Relaxed structures from a DFT study of Mo on Sc's site at the antiphase boundary on (111) in Al3Sc (Pm-3m); with a shift of 1/2[1-10]

They can include metastable forms, forms that only their symmetry keeps from distorting, and reference structures, such as a clean host or a free molecule. Many lattices were held, and may come from another functional. Learned potentials proposed many of the starting structures, and made any amorphous part.

A periodic cell with the fault and a point defect at one site (90 Al, 1 Mo and 29 Sc atoms), relaxed in r2SCAN:
120
Lattice="8.668 -5.0045 0 0 10.0089 0 -1.3233 -0.764 23.8089" pbc="T T T"
Sc 5.719 -3.371 1.208
Al 1.385 -0.869 1.211
Al 4.274 -0.869 1.211
Al 7.162 -0.87 1.212
Al -0.06 1.634 1.211
Sc 2.829 1.634 1.208
Al 5.718 1.633 1.212
Al 1.384 4.136 1.211
Al 4.273 4.136 1.212
Al 7.163 4.136 1.212
Sc -0.06 6.638 1.208
Al 2.828 6.637 1.212
Al 7.161 -4.204 3.583
Sc 2.827 -1.702 3.568
Al 5.717 -1.706 3.583
Al 1.387 0.801 3.58
Al 4.272 0.8 3.583
Al 7.165 0.8 3.581
Sc -0.061 3.299 3.568
Al 2.829 3.3 3.583
Sc 5.718 3.302 3.57
Al 1.381 5.804 3.583
Al 4.275 5.805 3.581
Al -0.061 8.303 3.583
Al 4.276 -2.532 5.939
Al 7.17 -2.528 5.943
Al 2.829 -0.037 5.944
Al 1.382 2.468 5.944
Al 7.161 2.472 5.948
Al -0.055 4.969 5.939
Al 5.721 4.966 5.948
Al 1.396 7.473 5.943
Sc -0.066 -0.038 5.965
Sc 5.719 -0.024 5.966
Al 4.287 2.475 5.951
Sc 2.839 4.965 5.966
Sc 5.726 -3.359 8.31
Al 1.375 -0.861 8.319
Al 4.304 -0.853 8.323
Al 7.149 -0.855 8.318
Al -0.058 1.622 8.319
Sc 2.832 1.635 8.325
Al 5.727 1.651 8.327
Al 4.294 4.134 8.327
Al 7.171 4.14 8.333
Al 1.413 4.154 8.323
Sc -0.046 6.638 8.31
Al 2.834 6.619 8.318
Mo 5.758 3.324 10.436
Sc 2.858 -1.702 10.578
Sc -0.045 3.326 10.578
Al 1.401 0.809 10.724
Al 7.139 0.887 10.749
Al 4.337 5.739 10.749
Al 7.17 -4.245 10.765
Al 5.745 -1.693 10.773
Al 4.346 0.86 10.769
Al 2.917 3.334 10.769
Al 1.406 5.822 10.773
Al -0.092 8.332 10.765
Al 7.232 2.551 13.02
Al 5.825 4.988 13.02
Al 4.368 -2.505 13.057
Al 0.069 0.04 13.12
Al 2.95 0.036 13.07
Al 5.824 -0.008 13.137
Al 1.506 2.537 13.07
Al 0.015 5.035 13.057
Al 2.905 5.047 13.137
Sc 4.401 2.541 13.218
Sc 7.268 -2.509 13.263
Sc 1.461 7.549 13.263
Al 5.825 -3.319 15.549
Al 1.5 -0.799 15.543
Sc 4.386 -0.818 15.539
Al 7.273 -0.804 15.54
Al 0.058 1.699 15.543
Al 2.943 1.699 15.522
Al 5.831 1.69 15.53
Sc 1.484 4.207 15.539
Al 4.379 4.205 15.53
Sc 7.269 4.197 15.515
Al 0.038 6.704 15.549
Al 2.941 6.701 15.54
Al 7.28 -4.138 17.913
Al 2.94 -1.641 17.916
Al 5.837 -1.641 17.915
Sc 1.505 0.869 17.897
Al 4.391 0.869 17.912
Sc 7.276 0.868 17.9
Al 0.049 3.366 17.916
Al 2.948 3.369 17.912
Al 5.824 3.363 17.91
Al 1.497 5.875 17.915
Sc 4.389 5.868 17.9
Al 0.057 8.374 17.913
Al 4.395 -2.467 20.278
Sc 7.285 -2.468 20.292
Al 0.055 0.032 20.278
Al 2.952 0.032 20.277
Al 5.835 0.033 20.28
Al 1.504 2.54 20.277
Sc 4.393 2.536 20.293
Al 7.282 2.539 20.276
Al 0.061 5.039 20.278
Al 2.946 5.037 20.28
Al 5.84 5.038 20.276
Sc 1.505 7.543 20.292
Al 5.838 -3.302 22.649
Al 1.505 -0.8 22.648
Al 7.283 -0.799 22.649
Al 0.06 1.704 22.648
Al 5.838 1.703 22.65
Al 4.394 4.205 22.65
Al 0.059 6.707 22.649
Al 2.95 6.707 22.649
Sc 4.393 -0.8 22.654
Al 2.949 1.703 22.65
Sc 1.504 4.205 22.654
Sc 7.284 4.205 22.65

A periodic cell with the fault and a point defect at one site (90 Al, 1 Mo and 29 Sc atoms), relaxed in r2SCAN:
120
Lattice="8.668 -5.0045 0 0 10.0089 0 -1.3233 -0.764 23.8089" pbc="T T T"
Sc 5.719 -3.372 1.216
Al 1.386 -0.869 1.215
Al 4.272 -0.87 1.215
Al 7.165 -0.87 1.215
Al -0.06 1.635 1.215
Sc 2.829 1.634 1.22
Al 5.718 1.636 1.216
Al 1.383 4.134 1.215
Al 4.276 4.134 1.216
Al 7.162 4.135 1.216
Sc -0.061 6.638 1.216
Al 2.829 6.64 1.215
Al 7.156 -4.208 3.587
Sc 2.827 -1.695 3.579
Al 5.72 -1.709 3.586
Al 1.389 0.802 3.589
Al 4.266 0.802 3.591
Al 7.168 0.798 3.584
Sc -0.055 3.296 3.579
Al 2.827 3.294 3.591
Sc 5.707 3.295 3.581
Al 1.381 5.808 3.586
Al 4.275 5.809 3.584
Al -0.066 8.302 3.587
Al 4.263 -2.529 5.952
Al 7.181 -2.527 5.956
Sc -0.069 -0.04 5.954
Al 2.832 -0.02 5.97
Sc 5.729 -0.041 5.952
Al 1.399 2.463 5.97
Al 4.262 2.46 5.977
Al 7.151 2.473 5.955
Al -0.058 4.956 5.952
Sc 2.829 4.981 5.952
Al 5.717 4.956 5.955
Al 1.402 7.482 5.956
Mo 2.833 1.636 8.201
Sc 5.723 -3.37 8.312
Al 7.157 -0.865 8.309
Al 1.406 -0.822 8.302
Al 4.273 -0.81 8.309
Al -0.009 1.629 8.302
Al 5.674 1.62 8.307
Al 1.435 4.106 8.309
Al 4.24 4.103 8.307
Al 7.19 4.151 8.309
Sc -0.057 6.641 8.312
Al 2.829 6.63 8.309
Sc 2.852 -1.7 10.567
Al 1.436 0.829 10.635
Sc -0.046 3.319 10.567
Sc 5.753 3.322 10.57
Al 5.74 -1.679 10.748
Al 4.279 0.842 10.706
Al 7.163 0.807 10.706
Al 2.869 3.284 10.706
Al 1.416 5.811 10.748
Al 4.28 5.8 10.706
Al 7.208 -4.185 10.759
Al -0.02 8.335 10.759
Al 2.91 0.019 13.028
Al 1.471 2.51 13.028
Al 4.365 -2.484 13.064
Al 0.042 0.024 13.114
Al 5.828 0.03 13.122
Al 7.26 2.517 13.072
Al 0.031 5.022 13.064
Al 2.94 5.032 13.122
Al 5.81 5.028 13.072
Sc 4.367 2.521 13.246
Sc 7.252 -2.479 13.268
Sc 1.479 7.52 13.268
Al 1.498 -0.802 15.547
Sc 4.383 -0.799 15.528
Al 7.279 -0.796 15.544
Al 0.054 1.699 15.547
Al 2.932 1.693 15.538
Al 5.84 1.7 15.539
Sc 1.499 4.195 15.528
Al 4.392 4.208 15.539
Sc 7.278 4.202 15.537
Al 2.95 6.702 15.544
Al 5.82 -3.311 15.551
Al 0.043 6.696 15.551
Al 7.281 -4.133 17.918
Al 2.939 -1.64 17.915
Al 5.837 -1.634 17.919
Sc 1.505 0.869 17.904
Al 4.393 0.87 17.917
Sc 7.283 0.868 17.907
Al 0.05 3.366 17.915
Al 2.95 3.369 17.917
Al 5.828 3.365 17.914
Al 1.503 5.872 17.919
Sc 4.393 5.873 17.907
Al 0.061 8.372 17.918
Al 4.396 -2.461 20.281
Sc 7.286 -2.466 20.298
Al 0.06 0.035 20.286
Al 2.955 0.035 20.281
Al 5.838 0.034 20.284
Al 1.508 2.542 20.281
Sc 4.399 2.54 20.298
Al 7.287 2.543 20.281
Al 0.067 5.038 20.281
Al 2.948 5.039 20.284
Al 5.845 5.039 20.281
Sc 1.508 7.543 20.298
Al 5.841 -3.3 22.656
Al 1.507 -0.8 22.656
Sc 4.397 -0.798 22.657
Al 7.285 -0.8 22.655
Al 0.061 1.705 22.656
Al 2.953 1.705 22.656
Al 5.839 1.705 22.655
Sc 1.507 4.207 22.657
Al 4.396 4.204 22.655
Sc 7.284 4.206 22.657
Al 0.063 6.708 22.656
Al 2.95 6.709 22.655

A periodic cell with the fault and a point defect at one site (90 Al, 1 Mo and 29 Sc atoms), relaxed in r2SCAN:
120
Lattice="8.668 -5.0045 0 0 10.0089 0 -1.3233 -0.764 23.8089" pbc="T T T"
Sc 5.723 -3.373 1.219
Al 1.379 -0.865 1.233
Al 4.274 -0.871 1.219
Al 7.164 -0.867 1.219
Al -0.06 1.627 1.233
Sc 2.825 1.631 1.219
Al 5.717 1.635 1.219
Al 1.383 4.137 1.219
Al 4.274 4.134 1.219
Al 7.168 4.139 1.233
Sc -0.06 6.643 1.219
Al 2.832 6.638 1.219
Al 7.18 -4.217 3.625
Sc 2.839 -1.712 3.566
Al 5.721 -1.722 3.594
Al 1.363 0.787 3.623
Al 4.253 0.802 3.593
Al 7.174 0.811 3.591
Sc -0.063 3.315 3.566
Al 2.821 3.283 3.593
Sc 5.705 3.294 3.569
Al 1.369 5.815 3.594
Al 4.289 5.808 3.591
Al -0.062 8.326 3.625
Al 7.192 -2.571 5.933
Al 4.27 -2.536 5.932
Al 2.786 -0.038 5.927
Sc 5.718 -0.037 5.94
Al 1.36 2.431 5.927
Al 4.28 2.471 5.936
Al 7.182 2.499 5.928
Al -0.061 4.966 5.932
Sc 2.827 4.97 5.94
Al 5.755 4.97 5.928
Al 1.37 7.514 5.933
Mo -0.074 -0.043 5.962
Al 1.37 -0.854 8.249
Al -0.055 1.613 8.249
Al 7.191 4.152 8.249
Sc 5.708 -3.364 8.298
Al 4.28 -0.863 8.274
Al 7.165 -0.875 8.277
Sc 2.84 1.64 8.299
Al 5.719 1.632 8.277
Al 1.393 4.138 8.274
Al 4.273 4.137 8.277
Sc -0.06 6.625 8.298
Al 2.824 6.642 8.277
Sc 5.748 3.319 10.544
Sc 2.839 -1.683 10.55
Sc -0.038 3.3 10.55
Al 7.19 -4.197 10.748
Al 1.393 0.804 10.69
Al 7.176 0.8 10.713
Al 4.281 5.814 10.713
Al -0.039 8.326 10.748
Al 5.738 -1.691 10.758
Al 4.298 0.817 10.764
Al 2.857 3.314 10.764
Al 1.405 5.814 10.758
Al 4.368 -2.478 13.065
Al 0.057 0.033 13.109
Al 2.929 0.022 13.067
Al 5.827 0.028 13.125
Al 1.483 2.526 13.067
Al 7.259 2.522 13.061
Al 0.038 5.021 13.065
Al 2.938 5.033 13.125
Al 5.814 5.025 13.061
Sc 7.262 -2.48 13.263
Sc 4.376 2.527 13.266
Sc 1.483 7.529 13.263
Al 5.823 -3.311 15.547
Al 1.505 -0.795 15.545
Sc 4.392 -0.802 15.543
Al 7.284 -0.794 15.545
Al 0.064 1.701 15.545
Al 2.934 1.694 15.546
Al 5.845 1.7 15.544
Sc 1.501 4.205 15.543
Al 4.395 4.212 15.544
Sc 7.281 4.204 15.534
Al 0.044 6.699 15.547
Al 2.954 6.705 15.545
Al 7.284 -4.133 17.923
Al 2.941 -1.638 17.921
Al 5.843 -1.635 17.923
Sc 1.508 0.871 17.909
Al 4.396 0.873 17.923
Sc 7.286 0.869 17.908
Al 0.052 3.366 17.921
Al 2.954 3.37 17.923
Al 5.831 3.366 17.921
Al 1.505 5.877 17.923
Sc 4.395 5.875 17.908
Al 0.062 8.374 17.923
Al 4.397 -2.463 20.285
Sc 7.288 -2.465 20.302
Al 0.062 0.036 20.291
Al 2.954 0.036 20.285
Al 5.839 0.035 20.288
Al 1.508 2.54 20.285
Sc 4.397 2.539 20.303
Al 7.287 2.541 20.287
Al 0.066 5.039 20.285
Al 2.95 5.039 20.288
Al 5.844 5.04 20.287
Sc 1.509 7.544 20.302
Al 5.839 -3.302 22.658
Al 1.505 -0.796 22.658
Sc 4.395 -0.798 22.664
Al 7.285 -0.797 22.657
Al 0.063 1.702 22.658
Al 2.951 1.704 22.656
Al 5.842 1.704 22.657
Sc 1.506 4.205 22.664
Al 4.396 4.207 22.657
Sc 7.284 4.206 22.675
Al 0.06 6.708 22.658
Al 2.952 6.708 22.657

A periodic cell with the fault and a point defect at one site (90 Al, 1 Mo and 29 Sc atoms), relaxed in r2SCAN:
120
Lattice="8.668 -5.0045 0 0 10.0089 0 -1.3233 -0.764 23.8089" pbc="T T T"
Sc 5.717 -3.362 1.213
Al 1.369 -0.865 1.225
Al 4.281 -0.862 1.225
Al 7.152 -0.863 1.224
Al -0.064 1.618 1.225
Sc 2.818 1.627 1.214
Al 5.716 1.652 1.247
Al 1.394 4.139 1.225
Al 4.289 4.124 1.247
Al 7.145 4.125 1.249
Sc -0.053 6.632 1.213
Al 2.829 6.625 1.224
Mo 5.705 3.294 3.527
Al 7.137 -4.245 3.571
Sc 2.825 -1.706 3.557
Al 5.715 -1.713 3.573
Al 1.385 0.8 3.57
Al 4.288 0.834 3.571
Al 7.14 0.835 3.57
Sc -0.065 3.299 3.557
Al 2.866 3.297 3.571
Al 1.374 5.806 3.573
Al 4.293 5.765 3.57
Al -0.108 8.303 3.571
Al 4.28 -2.549 5.91
Al 7.159 -2.546 5.911
Sc 5.715 -0.054 5.933
Sc -0.049 -0.028 5.934
Al 2.833 -0.024 5.91
Al 1.396 2.466 5.91
Al 4.305 2.485 5.875
Al 7.136 2.484 5.873
Al 5.719 4.938 5.873
Al -0.067 4.98 5.91
Sc 2.81 4.976 5.933
Al 1.375 7.473 5.911
Sc 5.72 -3.376 8.292
Al 1.375 -0.865 8.291
Al 4.291 -0.86 8.285
Al 7.155 -0.867 8.289
Al -0.062 1.624 8.291
Sc 2.836 1.637 8.292
Al 5.718 1.637 8.271
Al 1.401 4.147 8.285
Al 4.277 4.133 8.271
Al 7.17 4.139 8.267
Sc -0.063 6.642 8.292
Al 2.827 6.629 8.289
Sc 2.852 -1.69 10.558
Sc -0.038 3.315 10.558
Sc 5.739 3.313 10.553
Al 1.397 0.807 10.72
Al 7.175 0.808 10.717
Al 4.287 5.81 10.717
Al 7.187 -4.191 10.766
Al 5.743 -1.689 10.768
Al 4.298 0.815 10.768
Al 2.855 3.315 10.768
Al 1.408 5.818 10.768
Al -0.036 8.32 10.766
Al 4.371 -2.48 13.073
Al 0.05 0.029 13.125
Al 2.93 0.019 13.072
Al 5.827 0.028 13.124
Al 1.481 2.528 13.072
Al 7.259 2.527 13.073
Al 0.038 5.025 13.073
Al 2.937 5.032 13.124
Al 5.818 5.023 13.073
Sc 7.264 -2.479 13.271
Sc 4.374 2.525 13.275
Sc 1.485 7.53 13.271
Sc 4.393 -0.8 15.545
Sc 1.503 4.204 15.545
Sc 7.283 4.205 15.546
Al 5.824 -3.31 15.553
Al 1.507 -0.793 15.551
Al 7.285 -0.792 15.551
Al 0.067 1.701 15.551
Al 2.935 1.694 15.556
Al 5.845 1.701 15.553
Al 4.396 4.211 15.553
Al 0.045 6.699 15.553
Al 2.956 6.705 15.551
Al 7.286 -4.134 17.928
Al 2.943 -1.638 17.924
Al 5.842 -1.633 17.928
Sc 1.509 0.871 17.915
Al 4.396 0.87 17.931
Sc 7.288 0.871 17.915
Al 0.053 3.368 17.924
Al 2.951 3.372 17.931
Al 5.834 3.368 17.928
Al 1.507 5.876 17.928
Sc 4.398 5.876 17.915
Al 0.063 8.377 17.928
Al 4.398 -2.46 20.289
Sc 7.288 -2.464 20.31
Al 0.062 0.036 20.292
Al 2.958 0.035 20.29
Al 5.837 0.035 20.293
Al 1.509 2.544 20.29
Sc 4.398 2.539 20.319
Al 7.286 2.545 20.289
Al 0.068 5.039 20.289
Al 2.949 5.038 20.293
Al 5.847 5.037 20.289
Sc 1.51 7.544 20.31
Al 5.84 -3.299 22.662
Al 1.504 -0.798 22.662
Sc 4.395 -0.793 22.669
Al 7.287 -0.8 22.662
Al 0.061 1.702 22.662
Al 2.955 1.706 22.674
Al 5.834 1.708 22.674
Sc 1.511 4.203 22.669
Al 4.396 4.198 22.674
Sc 7.28 4.203 22.668
Al 0.063 6.707 22.662
Al 2.951 6.711 22.662

A periodic cell with the fault and a point defect at one site (90 Al, 1 Mo and 29 Sc atoms), relaxed in r2SCAN:
120
Lattice="8.668 -5.0045 0 0 10.0089 0 -1.3233 -0.764 23.8089" pbc="T T T"
Sc 5.717 -3.371 1.202
Al 7.162 -0.869 1.204
Al 1.403 -0.832 1.205
Al 4.252 -0.833 1.205
Al -0.019 1.631 1.205
Mo 2.832 1.635 1.187
Al 5.677 1.633 1.204
Al 1.405 4.099 1.205
Al 4.253 4.1 1.204
Al 7.163 4.136 1.205
Sc -0.061 6.637 1.202
Al 2.828 6.637 1.204
Sc 2.824 -1.719 3.544
Al 1.404 0.811 3.516
Al 4.247 0.81 3.52
Al 7.15 0.795 3.548
Sc -0.076 3.305 3.544
Al 2.825 3.273 3.52
Sc 5.725 3.305 3.544
Al 4.264 5.794 3.548
Al 7.17 -4.21 3.551
Al 5.712 -1.697 3.553
Al 1.386 5.795 3.553
Al -0.06 8.315 3.551
Al 4.268 -2.538 5.915
Al 7.17 -2.531 5.918
Sc -0.059 -0.034 5.927
Al 2.827 -0.029 5.899
Sc 5.711 -0.034 5.927
Al 1.388 2.463 5.899
Al 4.276 2.469 5.903
Al 7.158 2.47 5.915
Al -0.064 4.965 5.915
Sc 2.826 4.962 5.927
Al 5.718 4.964 5.915
Al 1.393 7.475 5.918
Sc 5.72 -3.37 8.292
Al 1.377 -0.867 8.293
Al 4.291 -0.859 8.29
Al 7.155 -0.867 8.294
Al -0.062 1.626 8.293
Sc 2.831 1.634 8.277
Al 5.718 1.627 8.292
Al 1.401 4.145 8.29
Al 4.268 4.138 8.292
Al 7.179 4.145 8.292
Sc -0.059 6.639 8.292
Al 2.827 6.63 8.294
Sc 2.849 -1.693 10.569
Sc -0.042 3.314 10.569
Sc 5.739 3.313 10.571
Al 1.394 0.805 10.714
Al 7.175 0.806 10.719
Al 4.285 5.81 10.719
Al 7.187 -4.19 10.77
Al 5.743 -1.691 10.77
Al 4.296 0.814 10.765
Al 2.853 3.313 10.765
Al 1.407 5.819 10.77
Al -0.036 8.319 10.77
Al 4.369 -2.481 13.078
Al 0.047 0.027 13.128
Al 2.926 0.019 13.075
Al 5.827 0.027 13.129
Al 1.48 2.524 13.075
Al 7.259 2.524 13.078
Al 0.036 5.024 13.078
Al 2.937 5.033 13.129
Al 5.816 5.024 13.078
Sc 7.262 -2.48 13.278
Sc 4.373 2.525 13.276
Sc 1.483 7.529 13.278
Al 5.824 -3.31 15.559
Al 1.506 -0.795 15.559
Sc 4.394 -0.8 15.55
Al 7.285 -0.794 15.556
Al 0.065 1.702 15.559
Al 2.937 1.696 15.562
Al 5.844 1.702 15.556
Sc 1.504 4.206 15.55
Al 4.396 4.21 15.556
Sc 7.282 4.204 15.551
Al 0.045 6.698 15.559
Al 2.955 6.706 15.556
Al 7.285 -4.132 17.934
Al 2.94 -1.638 17.929
Al 5.844 -1.634 17.932
Sc 1.508 0.871 17.934
Al 4.396 0.873 17.932
Sc 7.287 0.871 17.923
Al 0.051 3.365 17.929
Al 2.954 3.37 17.932
Al 5.83 3.366 17.928
Al 1.507 5.878 17.932
Sc 4.397 5.875 17.923
Al 0.064 8.375 17.934
Al 4.402 -2.462 20.296
Sc 7.295 -2.469 20.316
Al 0.065 0.038 20.309
Al 2.952 0.038 20.306
Al 5.842 0.033 20.299
Al 1.509 2.537 20.306
Sc 4.392 2.536 20.315
Al 7.284 2.543 20.295
Al 0.069 5.043 20.296
Al 2.95 5.043 20.299
Al 5.845 5.037 20.295
Sc 1.509 7.552 20.316
Al 5.852 -3.297 22.668
Al 1.507 -0.778 22.697
Sc 4.406 -0.805 22.662
Al 7.288 -0.81 22.668
Al 0.08 1.694 22.697
Al 2.934 1.694 22.697
Al 5.828 1.708 22.668
Sc 1.506 4.218 22.662
Al 4.393 4.194 22.668
Sc 7.274 4.2 22.661
Al 0.071 6.716 22.668
Al 2.943 6.716 22.668
